Relaxed structures from a DFT study of these cases:
- the reaction Mn* + NH3(g) → Mn(NH3)* at a top Mn atom (originally bonded to 5 Cl) on MnCl2(10-14)
- the reaction Mn(NH3)* + 2 Cl* → Mn vacancy + MnCl2(NH3)(g) at a top Mn atom (originally bonded to 5 Cl) on MnCl2(10-14)
- the reaction Mn* + 2 Cl* → Mn vacancy + MnCl2(g) at a top Mn atom (originally bonded to 5 Cl) on MnCl2(10-14)
- the reaction Mn* + 2 Cl* + NH3(g) → Mn vacancy + MnCl2(NH3)(g) at a top Mn atom (originally bonded to 5 Cl) on MnCl2(10-14)
- the etch reaction MnCl2(s) + NH3(g) → MnCl2(NH3)(g) of bulk MnCl2 (R-3m)
- a top Mn atom (originally bonded to 5 Cl) carrying 1 NH3 on MnCl2(10-14)

They can include metastable forms and reference structures, such as a clean host or a free molecule. Learned potentials proposed many of the starting structures, and made any amorphous part.

A slab (48 Cl, 3 H, 24 Mn and 1 N atoms, net moment 120 μB), relaxed in r2SCAN+rVV10 with the first 18 atoms held:
76
Lattice="13.1473 0 0 5.2802 12.0403 0 0 0 27.5" pbc="T T F"
Cl 13.055 0.14 6
Cl 2.979 2.147 6
Cl 6.051 4.154 6
Cl 9.121 6.161 6
Cl 12.193 8.168 6
Cl 15.264 10.174 6
Cl 8.175 0.903 6.336
Cl 11.246 2.909 6.336
Cl 14.317 4.916 6.336
Cl 4.241 6.923 6.336
Cl 7.312 8.93 6.336
Cl 10.383 10.937 6.336
Mn 10.707 0.38 6.488
Mn 13.779 2.386 6.488
Mn 3.703 4.393 6.488
Mn 6.774 6.4 6.488
Mn 9.845 8.407 6.488
Mn 12.916 10.414 6.488
Mn 8.025 1.134 8.828
Mn 11.097 3.135 8.834
Mn 14.166 5.144 8.828
Mn 4.088 7.166 8.833
Mn 7.155 9.172 8.837
Mn 10.223 11.176 8.834
Cl 10.533 0.654 8.927
Cl 5.549 1.578 8.876
Cl 13.597 2.656 8.927
Cl 8.621 3.578 8.88
Cl 3.521 4.675 8.923
Cl 11.689 5.582 8.878
Cl 6.591 6.687 8.924
Cl 14.756 7.59 8.874
Cl 9.656 8.689 8.923
Cl 4.683 9.614 8.909
Cl 12.73 10.693 8.923
Cl 7.743 11.614 8.908
Cl 2.998 2.157 11.346
Cl 15.247 10.159 11.347
Cl 7.963 1.225 11.392
Mn 5.492 1.667 11.44
Cl 11.034 3.234 11.4
Mn 8.563 3.668 11.443
Cl 6.065 4.16 11.358
Cl 14.104 5.238 11.393
Mn 11.627 5.673 11.44
Cl 9.123 6.157 11.361
Cl 4.021 7.245 11.39
Mn 14.696 7.679 11.436
Cl 12.184 8.157 11.356
Cl 7.101 9.257 11.416
Cl 10.179 11.268 11.389
Cl 13.067 0.125 11.539
Mn 4.623 9.706 11.482
Mn 7.682 11.707 11.481
Mn 2.831 2.442 13.772
Mn 5.894 4.428 13.794
Mn 8.954 6.42 13.797
Mn 12.005 8.421 13.792
Mn 15.056 10.423 13.772
Cl 5.375 1.917 13.939
Cl 8.422 3.899 13.947
Cl 11.474 5.895 13.947
Cl 14.516 7.886 13.936
Cl 4.387 9.793 13.966
Cl 7.697 11.961 13.965
Mn 12.901 0.377 14.066
Cl 10.465 0.624 14.289
Cl 13.649 2.708 14.288
Cl 3.558 4.678 14.321
Cl 6.616 6.665 14.336
Cl 9.664 8.663 14.328
Cl 12.718 10.657 14.326
N 5.319 11.975 16.209
H 5.886 11.145 16.347
H 0.498 0.707 16.68
H 17.574 11.822 16.667

A molecule (2 Cl, 3 H, 1 Mn and 1 N atoms, net moment 5 μB), relaxed in r2SCAN+rVV10:
7
pbc="F F F"
Mn -0.423 -0.764 0.955
Cl -0.56 0.628 2.663
Cl -0.601 -2.713 -0.073
N 0.303 0.546 -0.68
H 0.323 0.047 -1.563
H 1.241 0.891 -0.503
H -0.283 1.365 -0.799
